Relaxed structures: Fm-3m Ca(111) on P4/mbm Nb3Si2(110)

5 cells of Ca(111) on 2 of Nb3Si2(110), with [1-21] along [001]; the film is strained by +2.8% and −3.2% in the plane and +0.1% along its normal. The learned potential PET-MAD placed the film on the substrate, for up to three pairs of terminations. DFT then relaxed up to 6 Å on each side of the interface, with the rest of the substrate held and the rest of the film rigid, and the same atoms of each slab alone.

The interface (Ca20Nb36Si24), relaxed in r2SCAN+rVV10:
80
Lattice="-6.9948 0 0 -3.4974 -9.5031 0 0 0 38.4" pbc="T T F"
Si -6.996 -3.564 6.992
Si -3.499 -3.564 6.992
Si -6.994 -1.184 6.991
Si -3.497 -1.184 6.991
Nb -8.743 -8.831 7.386
Nb -5.246 -8.831 7.386
Nb -8.745 -5.422 7.384
Nb -5.247 -5.422 7.384
Si -6.995 -7.128 8.205
Si -3.498 -7.128 8.205
Nb -5.246 -2.377 8.698
Nb -1.749 -2.377 8.698
Nb -6.995 -9.502 9.467
Nb -3.498 -9.502 9.467
Nb -6.997 -4.752 9.466
Nb -3.499 -4.752 9.466
Nb -8.744 -7.125 10.246
Nb -5.246 -7.125 10.246
Si -6.996 -2.375 10.632
Si -3.498 -2.375 10.632
Si -6.995 -8.336 11.836
Si -3.497 -8.336 11.836
Si -6.995 -5.918 11.836
Si -3.497 -5.918 11.836
Nb -5.246 -4.008 11.836
Nb -1.749 -4.008 11.836
Nb -5.246 -0.744 11.836
Nb -1.749 -0.744 11.836
Si -6.995 -2.376 13.045
Si -3.497 -2.376 13.045
Nb -8.744 -7.127 13.468
Nb -5.246 -7.127 13.468
Nb -6.995 -4.752 14.212
Nb -3.497 -4.752 14.212
Nb -3.497 0 14.212
Nb 0 0 14.212
Nb -5.246 -2.376 14.95
Nb -1.749 -2.376 14.95
Si -6.995 -7.127 15.373
Si -3.498 -7.127 15.394
Nb -8.742 -8.772 16.568
Nb -5.247 -8.771 16.57
Nb -8.743 -5.483 16.569
Nb -5.248 -5.482 16.568
Si -6.995 -3.581 16.592
Si -3.498 -3.594 16.611
Si -6.994 -1.157 16.611
Si -3.496 -1.17 16.592
Si -6.997 -7.127 17.742
Si -3.498 -7.127 17.806
Nb -5.245 -2.375 18.176
Nb -1.748 -2.375 18.177
Nb -6.999 -9.47 18.968
Nb -3.502 -9.445 19.024
Nb -6.989 -4.784 18.969
Nb -3.493 -4.809 19.025
Nb -8.676 -7.127 19.545
Nb -5.317 -7.127 19.542
Si -6.992 -2.368 20.121
Si -3.495 -2.382 20.121
Ca -5.268 -4.175 21.752
Ca -1.716 -4.182 21.755
Ca -5.213 -0.565 21.752
Ca -1.77 -0.57 21.75
Ca -3.506 -7.124 22.18
Ca -6.989 -7.13 24.101
Ca -6.976 -3.302 25.171
Ca -3.479 -1.456 25.166
Ca -3.482 -9.056 25.305
Ca -3.483 -5.207 25.307
Ca -5.681 -9.032 28.401
Ca -9.178 -7.131 28.401
Ca -5.681 -5.23 28.401
Ca -2.183 -3.33 28.401
Ca -5.681 -1.429 28.401
Ca -7.838 -9.031 31.505
Ca -4.34 -7.13 31.505
Ca -7.838 -5.229 31.505
Ca -4.34 -3.329 31.505
Ca -0.843 -1.428 31.505

The strained slab of Fm-3m Ca(111) alone (Ca20), relaxed in r2SCAN+rVV10:
20
Lattice="-6.9948 0 0 -3.4974 -9.5031 0 0 0 23.04" pbc="T T F"
Ca -8.295 -9.027 6.82
Ca -4.797 -7.127 6.82
Ca -8.295 -5.226 6.82
Ca -4.797 -3.325 6.82
Ca -1.3 -1.425 6.82
Ca -3.461 -9.028 9.926
Ca -6.959 -7.128 9.926
Ca -3.461 -5.227 9.926
Ca -6.959 -3.326 9.926
Ca -3.461 -1.426 9.926
Ca -5.655 -9.03 13.117
Ca -9.152 -7.13 13.117
Ca -5.655 -5.229 13.117
Ca -2.158 -3.329 13.117
Ca -5.655 -1.428 13.117
Ca -7.812 -9.03 16.22
Ca -4.315 -7.129 16.22
Ca -7.812 -5.228 16.22
Ca -4.315 -3.328 16.22
Ca -0.817 -1.427 16.22

The interface (Ca20Nb36Si24), relaxed in r2SCAN+rVV10:
80
Lattice="-6.9948 0 0 -3.4974 -9.5031 0 0 0 38.4" pbc="T T F"
Si -7.005 -2.377 6.787
Si -3.507 -2.377 6.787
Nb -8.741 -7.128 7.374
Nb -5.243 -7.128 7.374
Nb -6.997 -9.463 7.874
Nb -3.499 -9.463 7.874
Nb -6.992 -4.794 7.877
Nb -3.495 -4.794 7.877
Nb -5.247 -2.372 8.738
Nb -1.749 -2.372 8.738
Si -6.993 -7.129 9.127
Si -3.496 -7.129 9.127
Nb -8.743 -8.75 10.321
Nb -5.246 -8.75 10.321
Nb -8.741 -5.502 10.322
Nb -5.244 -5.502 10.322
Si -6.994 -3.596 10.262
Si -3.497 -3.596 10.262
Si -6.995 -1.154 10.263
Si -3.498 -1.154 10.263
Si -6.995 -7.128 11.494
Si -3.497 -7.128 11.494
Nb -5.247 -2.375 11.922
Nb -1.749 -2.375 11.922
Nb -6.995 -4.752 12.645
Nb -3.497 -4.752 12.645
Nb -3.497 0 12.645
Nb 0 0 12.645
Nb -8.744 -7.127 13.389
Nb -5.246 -7.127 13.389
Si -6.995 -2.376 13.812
Si -3.497 -2.376 13.812
Si -6.995 -8.336 15.021
Si -3.497 -8.336 15.021
Si -6.995 -5.918 15.021
Si -3.497 -5.918 15.021
Nb -5.246 -4.008 15.021
Nb -1.749 -4.008 15.021
Nb -5.246 -0.744 15.021
Nb -1.749 -0.744 15.021
Si -6.994 -2.376 16.222
Si -3.496 -2.375 16.222
Nb -8.748 -7.128 16.643
Nb -5.241 -7.127 16.643
Nb -6.993 -9.494 17.403
Nb -3.497 -9.501 17.415
Nb -6.995 -4.761 17.402
Nb -3.496 -4.753 17.414
Nb -5.244 -2.375 18.087
Nb -1.747 -2.376 18.088
Si -6.995 -7.128 18.695
Si -3.496 -7.127 18.711
Nb -8.734 -8.841 19.488
Nb -5.25 -8.839 19.487
Nb -8.738 -5.414 19.486
Nb -5.255 -5.417 19.486
Si -6.99 -3.547 19.808
Si -3.492 -1.206 19.809
Si -3.497 -3.538 19.856
Si -6.992 -1.215 19.857
Ca -7.018 -7.129 21.755
Ca -5.229 -2.365 21.98
Ca -1.731 -2.396 21.983
Ca -3.518 -8.783 22.23
Ca -3.52 -5.484 22.224
Ca -6.776 -9.113 25.054
Ca -6.78 -5.17 25.057
Ca -3.305 -3.347 25.457
Ca -6.798 -1.433 25.459
Ca -3.256 -7.142 25.558
Ca -8.955 -9.04 28.582
Ca -5.458 -7.139 28.582
Ca -1.961 -5.239 28.582
Ca -5.458 -3.338 28.582
Ca -1.961 -1.437 28.582
Ca -4.118 -9.039 31.686
Ca -7.615 -7.138 31.686
Ca -4.118 -5.238 31.686
Ca -7.615 -3.337 31.686
Ca -4.118 -1.436 31.686

The interface (Ca20Nb36Si24), relaxed in r2SCAN+rVV10:
80
Lattice="-6.9948 0 0 -3.4974 -9.5031 0 0 0 40.32" pbc="T T F"
Si -6.995 -3.363 7.395
Si -3.497 -3.363 7.395
Nb -8.743 -5.267 7.609
Nb -5.245 -5.267 7.609
Si -6.995 -7.123 8.367
Si -3.497 -7.123 8.367
Nb -5.246 -2.337 9.042
Nb -1.748 -2.337 9.042
Nb -6.993 -9.475 9.615
Nb -3.495 -9.475 9.615
Nb -6.996 -4.723 9.718
Nb -3.499 -4.723 9.718
Nb -8.743 -7.153 10.397
Nb -5.246 -7.153 10.397
Si -6.995 -2.329 10.862
Si -3.498 -2.329 10.862
Si -6.994 -8.335 12
Si -3.496 -8.335 12
Si -6.994 -5.943 12.03
Si -3.497 -5.943 12.03
Nb -5.245 -4.004 12.073
Nb -1.748 -4.004 12.073
Nb -5.244 -0.728 12.071
Nb -1.747 -0.728 12.071
Si -6.995 -2.376 13.231
Si -3.497 -2.376 13.231
Nb -8.744 -7.127 13.653
Nb -5.246 -7.127 13.653
Nb -6.995 -4.752 14.397
Nb -3.497 -4.752 14.397
Nb -3.497 0 14.397
Nb 0 0 14.397
Nb -5.246 -2.376 15.141
Nb -1.749 -2.376 15.141
Si -6.995 -7.127 15.564
Si -3.497 -7.127 15.564
Nb -8.742 -8.771 16.715
Nb -5.246 -8.775 16.704
Nb -8.747 -5.516 16.747
Nb -5.25 -5.5 16.742
Si -7.012 -3.57 16.795
Si -3.482 -3.568 16.795
Si -7.006 -1.167 16.805
Si -3.489 -1.167 16.805
Si -6.958 -7.191 17.939
Si -3.543 -7.193 17.939
Nb -5.246 -2.339 18.376
Nb -1.75 -2.313 18.467
Nb -7.005 -4.803 19.129
Nb -3.49 -4.806 19.128
Nb -6.972 -0.03 19.24
Nb -3.532 -0.028 19.239
Nb -8.749 -7.202 19.661
Nb -5.252 -7.247 19.811
Si -6.845 -2.327 20.51
Si -3.648 -2.324 20.511
Nb -5.247 -4.345 21.098
Nb -1.758 -4.117 21.071
Si -7.118 -6.193 21.502
Si -3.389 -6.206 21.51
Ca -1.738 -0.782 22.152
Ca -8.73 -8.555 22.495
Ca -5.215 -2.592 23.378
Ca -5.282 -6.688 23.692
Ca -8.739 -5.124 23.878
Ca -3.567 -0.708 26.292
Ca -3.511 -8.426 26.474
Ca -7.254 -2.715 26.627
Ca -3.854 -4.553 26.801
Ca -7.198 -6.511 26.906
Ca -5.907 -8.38 29.874
Ca -2.41 -6.48 29.874
Ca -5.907 -4.579 29.874
Ca -2.41 -2.679 29.874
Ca -5.907 -0.778 29.874
Ca -8.064 -8.38 32.977
Ca -4.567 -6.479 32.977
Ca -8.064 -4.578 32.977
Ca -4.567 -2.678 32.977
Ca -1.069 -0.777 32.977
